Relaxed structures from a DFT study of these cases:
- a Si dangling bond (backed by three Si, a model of the Pb1 centre) with Al in place of the Si near the interface of SiO2 on Si(001)
- a Si dangling bond (backed by three Si, a model of the Pb1 centre) near the interface of SiO2 on Si(001)

They can include metastable forms and reference structures, such as a clean host or a free molecule. Learned potentials proposed many of the starting structures, and made any amorphous part.

A periodic cell (AlH5O86Si165), relaxed in r2SCAN:
257
Lattice="12.1738 0 0 0 12.1738 0 -0.3008 0.1299 29.8115" pbc="T T T"
O 0.991 8.31 -0.003
O 5.984 6.031 0.093
Si 9.608 11.347 0.053
O 3.791 1.437 0.201
Si 2.471 8.962 0.407
O 10.664 10.164 0.394
Si 2.25 0.944 0.54
Si 4.484 5.559 0.641
Si 11.749 7.67 0.633
Si 5.263 1.978 0.698
Si 11.922 3.92 0.739
Si 7.477 6.55 0.674
Al 7.346 10.633 0.792
Si 9.582 3.292 0.912
O 10.159 0.374 0.992
Si 2.322 10.998 1.679
Si 3.526 7.351 1.822
Si 6.039 0.134 1.903
Si 7.174 8.503 1.909
Si 10.963 9.463 1.879
Si 1.118 2.446 1.964
Si 12.115 5.872 1.996
Si 4.811 3.767 2.088
Si 8.425 4.941 2.062
Si 9.736 1.399 2.206
Si 0.533 10.424 3.177
Si 4.157 11.575 3.158
Si 2.92 3.147 3.331
Si 1.778 6.647 3.264
Si 5.325 7.986 3.257
Si 9.047 9.114 3.252
Si 7.827 0.676 3.361
Si 6.646 4.278 3.425
Si 10.259 5.566 3.394
Si 11.602 1.816 3.49
Si 3.54 1.224 4.578
Si 1.143 8.557 4.551
Si 4.762 9.807 4.621
Si 8.445 10.961 4.629
Si 10.889 3.705 4.721
Si 2.372 4.927 4.734
Si 5.994 6.171 4.661
Si 9.663 7.378 4.73
Si -0.04 12.118 4.732
Si 7.228 2.458 4.764
Si 1.781 0.617 6.036
Si 5.35 1.828 6.011
Si 7.816 6.755 6.046
Si 11.528 7.986 6.013
Si 2.946 9.162 5.978
Si 6.607 10.374 5.996
Si 10.256 11.561 6.031
Si 9.068 3.075 6.077
Si 0.533 4.324 6.067
Si 4.208 5.527 6.057
Si 9.672 1.231 7.394
Si 1.146 2.464 7.381
Si 4.79 3.67 7.383
Si 8.435 4.916 7.404
Si -0.07 6.155 7.398
Si 3.575 7.36 7.386
Si 7.213 8.57 7.404
Si 10.88 9.768 7.413
Si 2.366 10.97 7.388
Si 5.996 12.194 7.375
Si 7.828 0.643 8.735
Si 11.494 1.862 8.747
Si 2.967 3.08 8.745
Si 10.273 5.529 8.749
Si 6.609 4.283 8.756
Si 1.758 6.74 8.755
Si 5.398 7.948 8.769
Si 9.047 9.153 8.772
Si 0.533 10.401 8.758
Si 4.182 11.577 8.751
Si -0.071 0.059 10.121
Si 3.569 1.249 10.098
Si 7.239 2.467 10.113
Si 10.898 3.699 10.109
Si 2.378 4.906 10.112
Si 5.992 6.101 10.134
Si 9.638 7.312 10.137
Si 1.125 8.559 10.1
Si 4.792 9.772 10.122
Si 8.439 11.004 10.105
Si 2.952 9.146 11.449
Si 1.751 0.666 11.487
Si 5.398 1.854 11.45
Si 9.065 3.11 11.472
Si 0.571 4.283 11.473
Si 4.173 5.504 11.524
Si 7.817 6.687 11.513
Si 11.48 7.932 11.462
Si 6.615 10.403 11.469
Si 10.262 11.632 11.462
Si 5.999 0.058 12.835
Si 9.683 1.305 12.828
Si -0.031 6.107 12.814
Si 7.19 8.555 12.797
Si 10.833 9.772 12.775
Si 2.336 10.968 12.777
Si 1.19 2.491 12.896
Si 4.81 3.646 12.855
Si 8.447 4.872 12.925
Si 3.534 7.355 12.861
Si 8.992 9.204 14.13
Si 0.502 10.331 14.097
Si 4.144 11.56 14.142
Si 7.832 0.755 14.17
Si 11.499 1.912 14.218
Si 10.357 5.519 14.193
Si 5.375 7.986 14.176
Si 3.053 3.019 14.293
Si 6.58 4.233 14.289
Si 1.738 6.703 14.258
Si 9.724 7.408 15.448
Si 8.37 11.073 15.447
Si -0.098 12.161 15.425
Si 5.978 6.171 15.503
Si 3.592 1.109 15.639
Si 10.926 3.722 15.645
Si 2.507 4.898 15.611
Si 1.053 8.553 15.568
Si 4.777 9.79 15.564
Si 7.155 2.4 15.759
Si 7.946 6.597 16.664
Si 10.282 11.448 16.73
Si 1.773 0.112 16.818
Si 2.831 9.362 16.832
Si 6.444 10.934 16.793
Si 8.895 3.561 16.901
Si 0.684 4.335 16.937
Si 11.254 8.472 16.9
Si 5.541 1.056 17.009
Si 4.306 5.58 17.03
O 8.295 5.071 17.148
O 10.735 9.968 17.268
O 2.323 10.831 17.337
O 0.412 5.794 17.613
H 4.796 4.356 17.733
H 10.038 0.164 17.898
O 7.847 7.63 17.925
O 1.254 0.773 18.215
O 1.034 3.361 18.203
O 3.066 8.432 18.178
O 6.892 10.167 18.191
O 9.246 3.113 18.44
O 11.356 7.858 18.412
Si 4.141 7.308 18.669
Si 7.029 8.681 18.829
Si 11.72 6.357 18.854
O 10.378 5.483 18.993
O 5.535 8.084 18.977
Si 1.579 2.103 19.056
Si 4.605 1.36 19.207
O 3.191 2.199 19.24
Si 9.676 4.165 19.606
O 4.334 12.033 19.808
O 3.713 6.728 20.15
O 5.606 2.162 20.2
O 0.423 6.337 20.192
O 7.831 8.811 20.223
O 8.401 4.657 20.439
O 0.788 1.995 20.465
O 10.767 3.442 20.518
H 2.139 11.015 20.586
O 6.064 5.729 20.811
O 7.987 1.468 21.042
O 10.584 0.885 21.105
H 2.406 7.963 21.121
O 8.726 11.145 21.114
Si 3.465 11.407 21.054
Si 11.532 2.207 21.19
Si 4.702 6.372 21.407
Si 6.55 2.038 21.508
Si 7.27 4.934 21.534
Si 8.127 9.704 21.54
Si 9.106 0.451 21.618
Si 0.541 6.932 21.686
O 4.212 10.122 21.696
O 1.728 8.019 21.803
O 6.742 3.521 22.128
O 11.325 7.644 22.084
O 3.341 0.379 22.196
O 5.067 7.72 22.21
O 3.998 5.264 22.346
O 6.729 9.84 22.33
O 9.2 9.038 22.527
O 5.862 1.08 22.632
Si 5.241 9.279 22.601
O 11.756 2.628 22.737
O 0.774 5.653 22.652
O 7.778 5.848 22.772
O 9.02 0.561 23.231
Si 4.336 1.15 23.205
O 3.911 2.703 23.178
O 9.97 4.573 23.21
Si 10.389 8.238 23.243
Si 3.878 4.247 23.601
Si 10.988 3.501 23.866
Si 8.954 5.65 23.868
O 9.731 7.04 24.125
Si 1.068 5.293 24.191
O 11.274 9.155 24.25
O 4.988 9.448 24.201
O 2.456 4.501 24.313
O 11.249 0.221 24.49
Si 9.805 0.935 24.581
O 4.234 0.458 24.674
O -0.095 4.304 24.749
O 5.047 4.53 24.693
O 10.075 2.518 24.766
O 1.674 12.023 24.941
O 1.12 6.661 25.037
O 4.843 7.073 25.154
O 8.383 5.097 25.266
Si 5.447 8.538 25.466
O 7.072 8.564 25.629
Si 0.204 12.169 25.61
Si 3.066 0.113 25.743
O 8.943 0.432 25.83
Si 4.96 5.635 25.876
Si 11.185 9.388 25.859
O 9.596 9.455 26.147
O -0.222 10.755 26.314
Si 1.115 7.372 26.485
O 2.267 8.51 26.502
O 0.301 1.334 26.561
O 2.898 1.397 26.726
Si 7.758 5.047 26.747
O 11.866 8.14 26.654
Si 8.09 9.267 26.684
O 3.279 11.008 26.703
O 3.682 5.28 26.779
O 6.297 5.736 26.769
O 4.819 9.006 26.889
O 7.497 10.741 27.019
O 7.459 3.522 27.177
Si 3.312 9.49 27.25
Si 8.327 12.12 27.221
Si 1.548 1.937 27.454
O 1.754 3.556 27.605
O 1.379 6.207 27.598
O 7.297 1.02 27.834
Si 2.478 5.012 27.815
O 8.76 5.825 27.764
O 8.175 8.408 28.043
O 9.515 11.869 28.294
Si 7.285 2.522 28.428
Si 8.758 7.094 28.805
O 3.022 9.408 28.842
O 1.254 1.224 28.882
H -0.146 4.285 29.143
O 5.882 2.642 29.244
O 3.154 5.149 29.283
O 10.285 7.395 29.327
O 8.558 2.821 29.367

A periodic cell (AlH5O86Si165, charge +1, net moment 1 μB), relaxed in r2SCAN:
257
Lattice="12.1738 0 0 0 12.1738 0 -0.3008 0.1299 29.8115" pbc="T T T"
O 0.993 8.307 0.001
Si 9.622 11.351 0.043
O 5.986 6.027 0.096
O 3.796 1.438 0.207
Si 2.475 8.958 0.394
O 10.67 10.161 0.393
Si 2.254 0.948 0.529
Si 4.484 5.555 0.628
Si 11.749 7.667 0.626
Si 5.272 1.978 0.686
Si 11.925 3.922 0.732
Si 7.48 6.553 0.663
Al 7.357 10.638 0.773
Si 9.581 3.294 0.906
O 10.172 0.374 0.989
Si 2.326 10.998 1.682
Si 3.53 7.347 1.826
Si 6.045 0.132 1.903
Si 7.175 8.507 1.907
Si 10.965 9.463 1.876
Si 1.118 2.449 1.962
Si 12.119 5.871 2
Si 4.815 3.765 2.09
Si 8.428 4.944 2.059
Si 9.741 1.399 2.2
Si 9.05 9.112 3.246
Si 0.537 10.42 3.172
Si 4.162 11.575 3.153
Si 2.924 3.144 3.325
Si 1.781 6.647 3.262
Si 5.329 7.987 3.252
Si 7.833 0.673 3.356
Si 6.65 4.278 3.421
Si 10.261 5.565 3.393
Si 11.604 1.817 3.487
Si 3.547 1.224 4.583
Si 1.148 8.558 4.555
Si 4.766 9.807 4.623
Si 8.452 10.96 4.631
Si 10.892 3.705 4.724
Si 2.372 4.923 4.736
Si 5.995 6.17 4.663
Si 9.664 7.377 4.731
Si -0.036 12.118 4.729
Si 7.233 2.455 4.763
Si 1.783 0.616 6.034
Si 5.355 1.829 6.011
Si 7.819 6.754 6.045
Si 11.529 7.986 6.011
Si 2.951 9.163 5.978
Si 6.611 10.374 5.993
Si 10.261 11.562 6.03
Si 9.07 3.074 6.076
Si 0.535 4.324 6.068
Si 4.209 5.524 6.055
Si 9.676 1.23 7.397
Si 1.149 2.462 7.383
Si 4.793 3.668 7.386
Si 8.437 4.915 7.405
Si -0.069 6.156 7.4
Si 3.578 7.359 7.387
Si 7.216 8.57 7.405
Si 10.885 9.768 7.414
Si 2.371 10.97 7.391
Si 6.002 12.194 7.377
Si 7.831 0.643 8.735
Si 11.497 1.863 8.748
Si 2.97 3.077 8.745
Si 10.276 5.527 8.75
Si 6.613 4.282 8.757
Si 1.761 6.738 8.754
Si 5.402 7.945 8.768
Si 9.051 9.154 8.77
Si 0.536 10.401 8.758
Si 4.186 11.579 8.75
Si -0.067 0.059 10.121
Si 3.574 1.248 10.101
Si 7.242 2.467 10.115
Si 10.901 3.698 10.111
Si 2.38 4.904 10.111
Si 5.995 6.1 10.135
Si 9.64 7.312 10.134
Si 1.129 8.558 10.098
Si 4.795 9.772 10.121
Si 8.444 11.004 10.104
Si 2.955 9.145 11.448
Si 1.752 0.666 11.487
Si 5.402 1.855 11.451
Si 9.069 3.109 11.472
Si 0.576 4.281 11.473
Si 4.178 5.5 11.522
Si 7.822 6.686 11.513
Si 11.483 7.931 11.459
Si 6.617 10.404 11.468
Si 10.264 11.634 11.46
Si 6.004 0.059 12.835
Si 9.686 1.304 12.828
Si -0.028 6.107 12.809
Si 7.192 8.555 12.792
Si 10.837 9.773 12.768
Si 2.341 10.968 12.775
Si 1.194 2.49 12.896
Si 4.813 3.645 12.856
Si 8.45 4.871 12.923
Si 3.539 7.352 12.855
Si 8.995 9.206 14.128
Si 0.502 10.331 14.096
Si 4.146 11.56 14.141
Si 7.835 0.756 14.17
Si 11.502 1.913 14.217
Si 10.363 5.517 14.192
Si 5.379 7.984 14.177
Si 3.057 3.017 14.294
Si 6.586 4.231 14.289
Si 1.743 6.699 14.257
Si 9.728 7.408 15.438
Si 8.372 11.072 15.444
Si -0.096 12.162 15.423
Si 5.981 6.169 15.499
Si 3.597 1.107 15.639
Si 10.931 3.722 15.644
Si 2.513 4.897 15.61
Si 1.055 8.55 15.56
Si 4.78 9.79 15.559
Si 7.157 2.398 15.76
Si 7.951 6.598 16.665
Si 10.284 11.45 16.731
Si 1.776 0.112 16.818
Si 2.833 9.358 16.833
Si 6.446 10.935 16.795
Si 8.9 3.56 16.901
Si 0.689 4.336 16.94
Si 11.255 8.471 16.901
Si 5.544 1.057 17.013
Si 4.313 5.577 17.032
O 8.299 5.071 17.137
O 10.742 9.969 17.259
O 2.324 10.828 17.329
O 0.416 5.797 17.608
H 4.803 4.346 17.723
H 10.039 0.163 17.899
O 7.854 7.634 17.919
O 1.257 0.773 18.21
O 1.037 3.359 18.2
O 3.069 8.426 18.171
O 6.897 10.167 18.187
O 9.248 3.111 18.437
O 11.355 7.855 18.407
Si 4.146 7.306 18.671
Si 7.034 8.682 18.83
Si 11.723 6.354 18.854
O 10.383 5.477 18.984
O 5.54 8.084 18.965
Si 1.582 2.103 19.057
Si 4.606 1.36 19.212
O 3.194 2.2 19.232
Si 9.681 4.163 19.607
O 4.332 12.031 19.803
O 3.718 6.728 20.149
O 5.61 2.162 20.199
O 0.428 6.339 20.188
O 7.835 8.811 20.221
O 8.404 4.659 20.433
O 0.793 1.993 20.464
O 10.774 3.44 20.514
H 2.139 11.015 20.585
O 6.068 5.729 20.806
O 7.991 1.47 21.036
O 10.588 0.883 21.101
H 2.413 7.965 21.122
O 8.726 11.145 21.109
Si 3.466 11.405 21.054
Si 11.536 2.204 21.19
Si 4.708 6.37 21.408
Si 6.556 2.039 21.507
Si 7.274 4.935 21.53
Si 8.13 9.706 21.54
Si 9.108 0.45 21.614
Si 0.546 6.934 21.684
O 4.215 10.119 21.69
O 1.731 8.023 21.799
O 6.747 3.522 22.125
O 11.329 7.644 22.079
O 3.348 0.378 22.194
O 5.07 7.718 22.209
O 4.003 5.261 22.345
O 6.731 9.84 22.327
O 9.205 9.04 22.525
O 5.868 1.081 22.63
O 0.78 5.654 22.647
Si 5.244 9.278 22.598
O 11.76 2.626 22.735
O 7.784 5.851 22.767
O 9.021 0.562 23.226
Si 4.342 1.15 23.203
O 3.914 2.701 23.178
O 9.976 4.573 23.205
Si 10.394 8.239 23.239
Si 3.882 4.245 23.599
Si 10.992 3.5 23.863
Si 8.96 5.651 23.861
O 9.736 7.041 24.121
Si 1.072 5.293 24.187
O 11.28 9.155 24.247
O 4.99 9.448 24.199
O 2.461 4.503 24.314
O 11.249 0.219 24.487
Si 9.807 0.937 24.575
O 4.24 0.457 24.672
O -0.091 4.304 24.746
O 5.052 4.529 24.692
O 10.078 2.519 24.764
O 1.677 12.025 24.938
O 1.123 6.66 25.034
O 4.848 7.073 25.155
O 8.388 5.099 25.259
Si 5.451 8.539 25.462
O 7.076 8.564 25.628
Si 0.206 12.168 25.604
Si 3.069 0.114 25.738
O 8.942 0.435 25.826
Si 4.966 5.634 25.873
Si 11.19 9.389 25.855
O 9.601 9.458 26.145
O -0.217 10.755 26.312
Si 1.116 7.373 26.48
O 2.269 8.511 26.501
O 0.301 1.333 26.558
O 2.901 1.399 26.723
Si 7.762 5.043 26.737
O 11.868 8.141 26.655
Si 8.095 9.267 26.677
O 3.28 11.012 26.706
O 3.689 5.28 26.781
O 6.301 5.732 26.77
O 4.823 9.009 26.887
O 7.503 10.739 27.026
O 7.467 3.517 27.168
Si 3.315 9.491 27.241
Si 8.333 12.119 27.215
Si 1.549 1.939 27.442
O 1.752 3.558 27.604
O 1.382 6.211 27.598
O 7.303 1.014 27.842
Si 2.478 5.013 27.806
O 8.763 5.815 27.762
O 8.181 8.406 28.039
O 9.525 11.872 28.287
Si 7.291 2.521 28.418
Si 8.762 7.089 28.792
O 3.026 9.406 28.839
O 1.258 1.23 28.878
H -0.137 4.288 29.138
O 5.888 2.644 29.239
O 3.151 5.148 29.282
O 10.286 7.387 29.328
O 8.559 2.824 29.366

A periodic cell (AlH5O86Si165, charge +2), relaxed in r2SCAN:
257
Lattice="12.1738 0 0 0 12.1738 0 -0.3008 0.1299 29.8115" pbc="T T T"
O 0.993 8.305 0.007
Si 9.631 11.354 0.036
O 5.984 6.024 0.1
O 3.797 1.44 0.214
Si 2.475 8.956 0.385
O 10.671 10.159 0.393
Si 2.253 0.951 0.52
Si 4.481 5.552 0.619
Si 11.747 7.663 0.621
Si 5.275 1.978 0.677
Si 11.925 3.925 0.727
Si 7.479 6.556 0.655
Al 7.363 10.642 0.756
Si 9.578 3.296 0.903
O 10.18 0.373 0.989
Si 2.327 10.998 1.686
Si 3.53 7.345 1.83
Si 6.046 0.13 1.904
Si 7.173 8.51 1.905
Si 10.964 9.463 1.875
Si 1.115 2.452 1.962
Si 12.119 5.87 2.006
Si 4.815 3.764 2.093
Si 8.427 4.947 2.059
Si 9.741 1.398 2.196
Si 5.329 7.988 3.249
Si 9.049 9.111 3.242
Si 0.537 10.417 3.17
Si 4.163 11.574 3.15
Si 2.923 3.141 3.322
Si 1.78 6.647 3.262
Si 7.835 0.669 3.353
Si 6.65 4.278 3.419
Si 10.259 5.564 3.393
Si 11.602 1.819 3.487
Si 3.549 1.223 4.587
Si 1.149 8.559 4.56
Si 4.766 9.807 4.625
Si 8.454 10.959 4.635
Si 10.891 3.704 4.729
Si 2.369 4.92 4.739
Si 5.994 6.168 4.666
Si 9.661 7.376 4.733
Si -0.036 12.117 4.729
Si 7.233 2.451 4.763
Si 1.782 0.614 6.033
Si 5.356 1.83 6.013
Si 7.818 6.752 6.046
Si 11.527 7.985 6.01
Si 2.952 9.164 5.98
Si 6.612 10.373 5.992
Si 10.263 11.562 6.03
Si 9.069 3.072 6.078
Si 0.533 4.323 6.071
Si 4.208 5.521 6.055
Si 9.676 1.23 7.401
Si 1.148 2.459 7.386
Si 4.792 3.667 7.391
Si 8.434 4.912 7.408
Si -0.072 6.155 7.404
Si 3.577 7.358 7.389
Si 7.214 8.569 7.408
Si 10.886 9.768 7.416
Si 2.372 10.97 7.394
Si 6.003 12.194 7.379
Si 7.829 0.644 8.737
Si 2.97 3.074 8.746
Si 11.495 1.863 8.75
Si 6.613 4.282 8.759
Si 10.275 5.524 8.751
Si 1.761 6.737 8.754
Si 5.402 7.943 8.77
Si 9.05 9.154 8.77
Si 0.535 10.402 8.759
Si 4.185 11.581 8.752
Si -0.067 0.059 10.122
Si 3.574 1.248 10.106
Si 7.241 2.466 10.118
Si 10.9 3.697 10.114
Si 2.378 4.901 10.111
Si 5.994 6.099 10.136
Si 9.637 7.312 10.132
Si 1.13 8.557 10.096
Si 4.795 9.772 10.121
Si 8.444 11.005 10.105
Si 1.749 0.666 11.488
Si 5.401 1.856 11.454
Si 9.069 3.108 11.473
Si 0.577 4.279 11.475
Si 4.179 5.496 11.522
Si 7.822 6.685 11.514
Si 11.482 7.931 11.457
Si 2.953 9.145 11.45
Si 6.615 10.406 11.469
Si 10.261 11.637 11.46
Si 6.004 0.06 12.837
Si 9.686 1.305 12.83
Si -0.028 6.108 12.805
Si 7.19 8.555 12.789
Si 10.837 9.773 12.762
Si 2.34 10.968 12.775
Si 1.194 2.489 12.899
Si 4.812 3.645 12.859
Si 8.448 4.87 12.922
Si 3.54 7.348 12.851
Si 8.995 9.21 14.128
Si 0.496 10.333 14.099
Si 4.143 11.561 14.142
Si 7.834 0.757 14.172
Si 11.501 1.914 14.218
Si 10.367 5.515 14.193
Si 5.378 7.984 14.18
Si 3.057 3.015 14.298
Si 6.589 4.23 14.291
Si 1.744 6.696 14.259
Si 9.729 7.409 15.427
Si 8.37 11.072 15.443
Si -0.099 12.165 15.424
Si 5.98 6.166 15.497
Si 3.599 1.107 15.642
Si 10.933 3.722 15.647
Si 2.517 4.896 15.612
Si 1.053 8.547 15.552
Si 4.778 9.791 15.555
Si 7.156 2.398 15.764
Si 7.953 6.601 16.671
Si 10.28 11.454 16.735
Si 1.774 0.114 16.821
Si 2.829 9.357 16.838
Si 6.443 10.939 16.8
Si 8.901 3.56 16.905
Si 0.69 4.339 16.946
Si 11.252 8.471 16.909
Si 5.543 1.061 17.02
Si 4.317 5.575 17.038
O 8.3 5.073 17.128
O 10.743 9.97 17.252
O 2.319 10.826 17.324
O 0.417 5.803 17.603
H 4.807 4.34 17.719
H 10.034 0.163 17.905
O 7.858 7.64 17.916
O 1.256 0.777 18.209
O 1.036 3.362 18.202
O 3.067 8.42 18.167
O 6.898 10.169 18.185
O 9.246 3.112 18.438
O 11.349 7.853 18.408
Si 4.147 7.305 18.677
Si 7.035 8.685 18.834
Si 11.724 6.352 18.857
O 10.386 5.471 18.975
O 5.541 8.087 18.954
Si 1.581 2.105 19.062
Si 4.604 1.362 19.221
O 3.194 2.204 19.228
Si 9.682 4.162 19.61
O 4.327 12.031 19.799
O 5.61 2.164 20.201
O 0.431 6.339 20.187
O 3.72 6.728 20.151
O 7.835 8.812 20.222
O 8.405 4.663 20.429
O 0.793 1.992 20.466
O 10.777 3.44 20.513
H 2.139 11.013 20.588
O 6.068 5.73 20.805
O 7.992 1.472 21.032
O 10.587 0.883 21.098
H 2.416 7.968 21.13
O 8.724 11.147 21.104
Si 3.466 11.403 21.056
Si 11.536 2.202 21.193
Si 4.709 6.369 21.413
Si 6.559 2.04 21.509
Si 7.275 4.938 21.53
Si 8.132 9.708 21.542
Si 9.107 0.451 21.611
Si 0.548 6.931 21.687
O 4.219 10.118 21.687
O 1.731 8.022 21.803
O 6.75 3.524 22.124
O 11.329 7.638 22.078
O 3.351 0.379 22.192
O 5.071 7.719 22.209
O 4.004 5.261 22.347
O 6.734 9.838 22.33
O 9.21 9.043 22.523
O 5.87 1.082 22.63
O 0.782 5.649 22.646
Si 5.245 9.279 22.599
O 11.758 2.624 22.737
O 7.786 5.854 22.763
O 9.018 0.563 23.223
Si 4.344 1.15 23.203
O 3.915 2.702 23.178
O 9.978 4.575 23.203
Si 10.397 8.239 23.238
Si 3.882 4.245 23.602
Si 10.991 3.501 23.864
Si 8.963 5.654 23.857
O 9.736 7.044 24.123
Si 1.073 5.29 24.187
O 11.284 9.154 24.245
O 4.989 9.449 24.199
O 2.463 4.503 24.319
O 11.245 0.218 24.487
Si 9.803 0.938 24.572
O 4.241 0.457 24.672
O -0.09 4.302 24.748
O 5.053 4.527 24.695
O 10.075 2.52 24.764
O 1.676 12.028 24.936
O 1.121 6.659 25.033
O 4.851 7.072 25.158
O 8.388 5.101 25.255
Si 5.452 8.54 25.462
O 7.077 8.566 25.628
Si 0.205 12.168 25.6
Si 3.068 0.116 25.735
O 8.935 0.436 25.822
Si 4.968 5.633 25.873
Si 11.192 9.391 25.852
O 9.603 9.462 26.144
O -0.215 10.756 26.312
Si 1.114 7.375 26.475
O 2.267 8.512 26.501
O 0.298 1.333 26.556
O 2.9 1.401 26.722
Si 7.763 5.039 26.73
O 11.867 8.143 26.656
Si 8.098 9.268 26.674
O 3.277 11.015 26.707
O 3.692 5.281 26.786
O 6.303 5.727 26.775
O 4.823 9.011 26.887
O 7.506 10.736 27.037
O 7.471 3.511 27.161
Si 3.315 9.494 27.233
Si 8.335 12.118 27.212
Si 1.546 1.942 27.433
O 1.748 3.56 27.604
O 1.382 6.214 27.598
Si 2.475 5.015 27.799
O 8.765 5.806 27.762
O 7.305 1.008 27.852
O 8.187 8.404 28.037
O 9.533 11.876 28.283
Si 7.293 2.519 28.411
Si 8.763 7.084 28.782
O 3.026 9.407 28.837
O 1.257 1.237 28.875
H -0.131 4.293 29.136
O 5.889 2.646 29.236
O 3.144 5.146 29.283
O 10.285 7.378 29.331
O 8.556 2.827 29.366
